Relaxed crystal structures

MgZnPo2 (I-42d), relaxed in r2SCAN:
{"group": "I-42d", "cell": {"a": 6.517, "c": 12.895}, "sites": [["Mg", "4a", 0, 0, 0], ["Zn", "4b", 0, 0, 0.5], ["Po", "8d", 0.2678, 0.25, 0.125]]}

CsYZn2Po4 (P-3m1), relaxed in r2SCAN:
{"group": "P-3m1", "cell": {"a": 4.546, "c": 16.623}, "sites": [["Y", "1a", 0, 0, 0], ["Cs", "1b", 0, 0, 0.5], ["Zn", "2d", "1/3", "2/3", 0.2691], ["Po", "2d", "1/3", "2/3", 0.1053], ["Po", "2d", "1/3", "2/3", 0.6744]]}

RaZnTe2 (Cmc21), relaxed in r2SCAN:
{"group": "Cmc2_1", "cell": {"a": 4.541, "b": 15.593, "c": 8.223}, "sites": [["Ra", "4a", 0, 0.6203, 0.714], ["Zn", "4a", 0, 0.1105, 0.2603], ["Te", "4a", 0, 0.0163, -0.0122], ["Te", "4a", 0, 0.7005, 0.2894]]}

MgZnPo2 (P-4m2), relaxed in r2SCAN:
{"group": "P-4m2", "cell": {"a": 4.572, "c": 6.549}, "sites": [["Zn", "1a", 0, 0, 0], ["Mg", "1c", 0.5, 0.5, 0.5], ["Po", "2g", 0, 0.5, 0.2357]]}

RaZnTe2 (I-4m2), relaxed in r2SCAN:
{"group": "I-4m2", "cell": {"a": 4.386, "c": 14.326}, "sites": [["Ra", "2a", 0, 0, 0], ["Zn", "2c", 0, 0.5, 0.25], ["Te", "4e", 0, 0, 0.3586]]}

CsZn2InTe4 (P2), relaxed in r2SCAN:
{"group": "P2", "cell": {"a": 6.512, "b": 6.064, "c": 8.922, "beta": 112.18}, "sites": [["Cs", "1b", 0, 0.25, 0.5], ["Zn", "1a", 0, 0.0043, 0], ["Zn", "1a", 0, 0.5071, 0], ["In", "1c", 0.5, 0.0014, 0], ["Te", "2e", 0.3347, 0.2575, 0.1949], ["Te", "2e", 0.8678, 0.7546, 0.1973]]}

MgZnPo2 (I-42d), relaxed in r2SCANh:
{"group": "I-42d", "cell": {"a": 6.508, "c": 12.88}, "sites": [["Mg", "4a", 0, 0, 0], ["Zn", "4b", 0, 0, 0.5], ["Po", "8d", 0.2673, 0.25, 0.125]]}
